Relaxed surfaces of Tb2Ni2Al (Cmmm)

Miller indices refer to the conventional cell with roughly a = 3.9 Å, b = 13.3 Å, c = 3.6 Å. A slab's termination, or an adsorbate's site, needn't be the most stable one. Unless it was free, the lattice is the bulk crystal's, which may come from another functional.

A (111) slab (6 Al, 12 Ni and 12 Tb atoms), relaxed in r2SCAN:
30
Lattice="5.3216 0 0 -1.3876 6.9105 0 0 0 29.4446" pbc="T T F"
Ni 4.072 3.948 7.855
Tb 1.406 4.576 7.945
Al -1.264 6.415 8.235
Tb 2.786 1.278 8.608
Ni 0.088 2.044 8.619
Ni 1.511 3.292 10.261
Tb 4.172 4.106 10.461
Al 1.506 5.882 10.804
Tb 0.237 0.775 11.155
Ni 2.895 1.557 11.313
Ni 4.272 2.763 12.913
Tb 1.62 3.619 13.075
Al -1.033 5.389 13.405
Tb 3.008 0.213 13.772
Ni 0.346 1.075 13.922
Ni 1.728 2.256 15.522
Tb 4.388 3.119 15.672
Al 1.72 4.853 16.039
Tb -0.933 6.623 16.37
Ni 3.124 0.569 16.532
Ni 4.501 1.775 18.132
Tb 1.837 2.556 18.29
Al -0.819 4.36 18.64
Tb 1.836 6.136 18.984
Ni 0.564 0.039 19.184
Ni 1.987 1.287 20.826
Tb 4.61 2.053 20.836
Al 1.951 3.827 21.209
Tb -0.72 5.666 21.5
Ni 1.937 6.294 21.59

A (041) slab (6 Al, 12 Ni and 12 Tb atoms), relaxed in r2SCAN:
30
Lattice="3.843 0 0 1.9215 10.0096 0 0 0 28.9334" pbc="T T F"
Ni 3.843 5.005 7.987
Tb 3.843 7.876 8.084
Tb 1.922 2.996 8.295
Al 3.843 0.333 8.514
Ni 1.922 6.062 8.795
Ni 3.843 2.347 10.077
Tb 3.843 5.275 10.636
Al 1.922 7.941 10.56
Tb 1.922 0.423 10.912
Ni 1.922 3.332 11.233
Ni 1.922 9.6 12.73
Tb 3.843 2.538 13.131
Al 1.922 5.059 13.264
Tb 3.843 7.67 13.25
Ni 1.922 0.61 13.833
Ni 1.922 6.937 15.101
Al 1.922 2.488 15.67
Tb 1.922 9.887 15.683
Tb 3.843 5.009 15.802
Ni 3.843 7.957 16.203
Ni 1.922 4.216 17.7
Tb 1.922 7.125 18.021
Tb 3.843 2.273 18.297
Al 3.843 9.616 18.374
Ni 3.843 5.201 18.857
Ni 1.922 1.485 20.138
Al 3.843 7.215 20.419
Tb 1.922 4.551 20.638
Tb 1.922 9.681 20.849
Ni 3.843 2.543 20.946

A (010) slab (2 Al, 4 Ni and 4 Tb atoms), relaxed in r2SCAN with the first 4 atoms held:
10
Lattice="3.6811 0 0 0 3.843 0 0 0 27.1498" pbc="T T F"
Ni 1.841 0 11.817
Tb 0 1.922 12.678
Al 1.841 0 14.471
Tb 0 1.922 16.265
Al 1.841 1.922 7.866
Tb 0 0 9.457
Ni 1.841 1.922 10.377
Ni 1.841 0 17.145
Ni 1.841 1.922 18.563
Tb 0 0 19.415

A (131) slab (12 Al, 24 Ni and 24 Tb atoms), relaxed in r2SCAN:
60
Lattice="7.9518 0 0 -1.5509 10.5297 0 0 0 29.1293" pbc="T T F"
Al 5.166 10.355 8.083
Tb -0.099 2.651 8.622
Tb -0.958 7.815 8.653
Ni 2.741 1.724 8.802
Ni 1.985 7.01 8.813
Ni 0.955 0.109 9.011
Tb 2.219 9.67 9.053
Tb 3.025 4.41 9.155
Ni 0.373 5.376 9.169
Al 5.019 1.922 9.857
Al 4.137 7.35 9.974
Ni 1.028 3.977 10.935
Tb 6.098 4.862 10.902
Ni 0.198 9.247 10.873
Tb 5.349 10.111 11.016
Ni 7.173 2.326 11.226
Ni 6.393 7.571 11.241
Tb 2.1 1.474 11.329
Tb 1.309 6.763 11.361
Al 3.206 4.353 12.313
Al 2.444 9.597 12.255
Ni 0.028 1.082 13.221
Tb 5.143 1.942 13.189
Ni -0.761 6.345 13.215
Tb 4.371 7.191 13.209
Tb 0.369 3.805 13.636
Ni 5.475 4.666 13.613
Ni 4.688 9.946 13.649
Tb -0.384 9.067 13.674
Al 2.296 1.413 14.557
Al 1.526 6.64 14.573
Ni 6.298 3.387 15.517
Tb 3.452 4.248 15.494
Ni 5.535 8.637 15.48
Tb 2.655 9.515 15.456
Tb 7.402 0.862 15.92
Ni 4.583 1.708 15.914
Tb 6.63 6.111 15.94
Ni 3.794 6.971 15.908
Al 0.616 3.7 16.816
Al -0.173 8.985 16.875
Tb 2.512 1.29 17.769
Tb 1.721 6.579 17.8
Ni 5.381 0.482 17.888
Ni 4.601 5.727 17.903
Tb 4.873 8.471 18.113
Tb 5.675 3.191 18.228
Ni 2.794 4.076 18.195
Ni 2.073 9.336 18.256
Al 7.637 0.703 19.155
Al 6.755 6.131 19.272
Ni 3.448 2.677 19.96
Tb 0.797 3.642 19.975
Ni 2.867 7.944 20.119
Tb 0.052 8.913 20.076
Ni 1.836 1.043 20.317
Ni 1.081 6.329 20.327
Tb 4.78 0.238 20.476
Tb 3.921 5.402 20.507
Al 5.057 8.228 21.046
